Relaxed surfaces of Pd5Au2Sb (I4/mmm)

Miller indices refer to the conventional cell with roughly a = 4.1 Å, c = 15.5 Å. A slab's termination, or an adsorbate's site, needn't be the most stable one. Unless it was free, the lattice is the bulk crystal's, which may come from another functional.

A (001) slab (2 Au, 5 Pd and 1 Sb atoms), relaxed in r2SCAN with the first 4 atoms held:
8
Lattice="4.1271 0 0 0 4.1271 0 0 0 19.9469" pbc="T T F"
Pd 2.064 0 5.967
Pd 0 2.064 5.967
Pd 0 0 7.744
Sb 2.064 2.064 7.744
Pd 2.064 0 9.594
Pd 0 2.064 9.594
Au 0 0 11.5
Au 2.064 2.064 11.546

A (001) slab with CO added as an adsorbate (4 Au, 1 C, 1 O, 10 Pd and 2 Sb atoms), relaxed in r2SCAN with the first 8 atoms held:
18
Lattice="4.1271 4.1271 0 -4.1271 4.1271 0 0 0 19.9469" pbc="T T F"
Au 0 0 5.943
Au -2.064 2.064 5.9
Au 2.064 2.064 5.9
Au 0 4.127 5.943
Pd 0 2.064 7.85
Pd -2.064 4.127 7.85
Pd 2.064 4.127 7.85
Pd 0 6.191 7.85
Sb -2.064 2.115 9.536
Sb 2.064 2.094 9.567
Pd 0.019 3.996 9.901
Pd -0.019 8.123 9.901
Pd -2.064 4.73 11.602
Pd -0.631 1.932 11.728
Pd 0.631 6.06 11.728
Pd 2.064 3.446 11.869
C 2.064 5.208 12.981
O 2.064 5.26 14.155

A (001) slab with CO added as an adsorbate (4 Au, 1 C, 1 O, 10 Pd and 2 Sb atoms), relaxed in r2SCAN with the first 8 atoms held:
18
Lattice="4.1271 4.1271 0 -4.1271 4.1271 0 0 0 19.9469" pbc="T T F"
Au 0 0 5.943
Au -2.064 2.064 5.9
Au 2.064 2.064 5.9
Au 0 4.127 5.943
Pd 0 2.064 7.85
Pd -2.064 4.127 7.85
Pd 2.064 4.127 7.85
Pd 0 6.191 7.85
Pd -4.124 4.127 9.629
Sb 2.063 2.064 9.678
Sb 2.063 6.19 9.678
Pd -0.006 4.127 9.763
Pd 0 2.003 11.535
Pd -2.126 4.127 11.541
Pd 2.121 4.127 11.529
Pd 0 6.251 11.535
C -4.121 4.127 12.525
O 4.124 4.127 13.708

A (001) slab with CO added as an adsorbate (4 Au, 1 C, 1 O, 10 Pd and 2 Sb atoms), relaxed in r2SCAN with the first 8 atoms held:
18
Lattice="4.1271 4.1271 0 -4.1271 4.1271 0 0 0 19.9469" pbc="T T F"
Au 0 0 5.943
Au -2.064 2.064 5.9
Au 2.064 2.064 5.9
Au 0 4.127 5.943
Pd 0 2.064 7.85
Pd -2.064 4.127 7.85
Pd 2.064 4.127 7.85
Pd 0 6.191 7.85
Sb 2.064 2.098 9.7
Pd -4.007 4.127 9.71
Pd -0.12 4.127 9.71
Sb 2.064 6.157 9.699
Pd 2.064 4.13 11.423
Pd 0.002 2.064 11.497
Pd -0.002 6.191 11.497
Pd -2.064 4.124 11.734
C -2.064 4.117 13.616
O -2.064 4.112 14.757

A (001) slab (4 Au, 10 Pd and 2 Sb atoms), relaxed in r2SCAN with the first 8 atoms held:
16
Lattice="4.1271 4.1271 0 -4.1271 4.1271 0 0 0 19.9469" pbc="T T F"
Au 0 0 5.943
Au -2.064 2.064 5.9
Au 2.064 2.064 5.9
Au 0 4.127 5.943
Pd 0 2.064 7.85
Pd -2.064 4.127 7.85
Pd 2.064 4.127 7.85
Pd 0 6.191 7.85
Sb -2.064 2.066 9.569
Sb 2.064 2.064 9.57
Pd 0.001 4.125 9.835
Pd -0.001 8.252 9.835
Pd -0.542 2.062 11.604
Pd 2.064 3.584 11.606
Pd -2.064 4.669 11.602
Pd 0.542 6.189 11.604
